Relaxed structures: NaLaRuH6

In NaLaRuH6, every La atom was replaced by Sc, Pr or Gd. Each began in the structure of NaLaRuH6, and the atoms and the lattice relaxed within its symmetry.

NaLaRuH6 (F-43m), relaxed in PBEsol (VASP):
{"group": "F-43m", "cell": {"a": 7.217}, "sites": [["H", "24g", 0.0135, 0.25, 0.25], ["La", "4b", 0, 0, 0.5], ["Na", "4a", 0, 0, 0], ["Ru", "4c", 0.25, 0.25, 0.25]]}

NaLaRuH6 (F-43m), relaxed in WC (GPAW):
{"group": "F-43m", "cell": {"a": 7.223}, "sites": [["H", "24g", 0.0139, 0.25, 0.25], ["La", "4b", 0, 0, 0.5], ["Na", "4a", 0, 0, 0], ["Ru", "4c", 0.25, 0.25, 0.25]]}

NaLaRuH6 (F-43m), relaxed in SCAN+rVV10 (VASP):
{"group": "F-43m", "cell": {"a": 7.245}, "sites": [["H", "24g", 0.0151, 0.25, 0.25], ["La", "4b", 0, 0, 0.5], ["Na", "4a", 0, 0, 0], ["Ru", "4c", 0.25, 0.25, 0.25]]}

NaScRuH6 (F-43m), relaxed in PBEsol (VASP):
{"group": "F-43m", "cell": {"a": 6.682}, "sites": [["H", "24g", 0.0035, 0.25, 0.75], ["Na", "4a", 0, 0, 0], ["Ru", "4c", 0.25, 0.25, 0.25], ["Sc", "4b", 0, 0, 0.5]]}

NaScRuH6 (F-43m), relaxed in WC (GPAW):
{"group": "F-43m", "cell": {"a": 6.68}, "sites": [["H", "24g", 0.0033, 0.25, 0.75], ["Na", "4a", 0, 0, 0], ["Ru", "4c", 0.25, 0.25, 0.25], ["Sc", "4b", 0, 0, 0.5]]}

NaScRuH6 (F-43m), relaxed in SCAN+rVV10 (VASP):
{"group": "F-43m", "cell": {"a": 6.698}, "sites": [["H", "24g", 0.0015, 0.25, 0.75], ["Na", "4a", 0, 0, 0], ["Ru", "4c", 0.25, 0.25, 0.25], ["Sc", "4b", 0, 0, 0.5]]}

NaPrRuH6 (F-43m), spin-polarized, relaxed in r2SCAN (VASP):
{"group": "F-43m", "cell": {"a": 7.178}, "sites": [["H", "24g", 0.0125, 0.25, 0.25], ["Na", "4a", 0, 0, 0], ["Pr", "4b", 0, 0, 0.5], ["Ru", "4c", 0.25, 0.25, 0.25]]}

NaPrRuH6 (F-43m), spin-polarized, relaxed in SCAN+rVV10 (VASP):
{"group": "F-43m", "cell": {"a": 7.137}, "sites": [["H", "24g", 0.0117, 0.25, 0.25], ["Na", "4a", 0, 0, 0], ["Pr", "4b", 0, 0, 0.5], ["Ru", "4c", 0.25, 0.25, 0.25]]}

NaGdRuH6 (F-43m), spin-polarized, relaxed in r2SCAN (VASP):
{"group": "F-43m", "cell": {"a": 7.04}, "sites": [["Gd", "4b", 0, 0, 0.5], ["H", "24g", 0.0086, 0.25, 0.25], ["Na", "4a", 0, 0, 0], ["Ru", "4c", 0.25, 0.25, 0.25]]}

NaGdRuH6 (F-43m), spin-polarized, relaxed in SCAN+rVV10 (VASP):
{"group": "F-43m", "cell": {"a": 6.988}, "sites": [["Gd", "4b", 0, 0, 0.5], ["H", "24g", 0.0075, 0.25, 0.25], ["Na", "4a", 0, 0, 0], ["Ru", "4c", 0.25, 0.25, 0.25]]}

NaScRuH6 (F-43m), held on the lattice of NaLaRuH6, relaxed in PBEsol (VASP):
{"group": "F-43m", "cell": {"a": 7.217}, "sites": [["H", "24g", 0.0129, 0.25, 0.25], ["Na", "4a", 0, 0, 0], ["Ru", "4c", 0.25, 0.25, 0.25], ["Sc", "4b", 0, 0, 0.5]]}

NaScRuH6 (F-43m), held on the lattice of NaLaRuH6, relaxed in r2SCAN (VASP):
{"group": "F-43m", "cell": {"a": 7.283}, "sites": [["H", "24g", 0.0153, 0.25, 0.25], ["Na", "4a", 0, 0, 0], ["Ru", "4c", 0.25, 0.25, 0.25], ["Sc", "4b", 0, 0, 0.5]]}

NaScRuH6 (F-43m), held on the lattice of NaLaRuH6, relaxed in SCAN+rVV10 (VASP):
{"group": "F-43m", "cell": {"a": 7.245}, "sites": [["H", "24g", 0.0145, 0.25, 0.25], ["Na", "4a", 0, 0, 0], ["Ru", "4c", 0.25, 0.25, 0.25], ["Sc", "4b", 0, 0, 0.5]]}
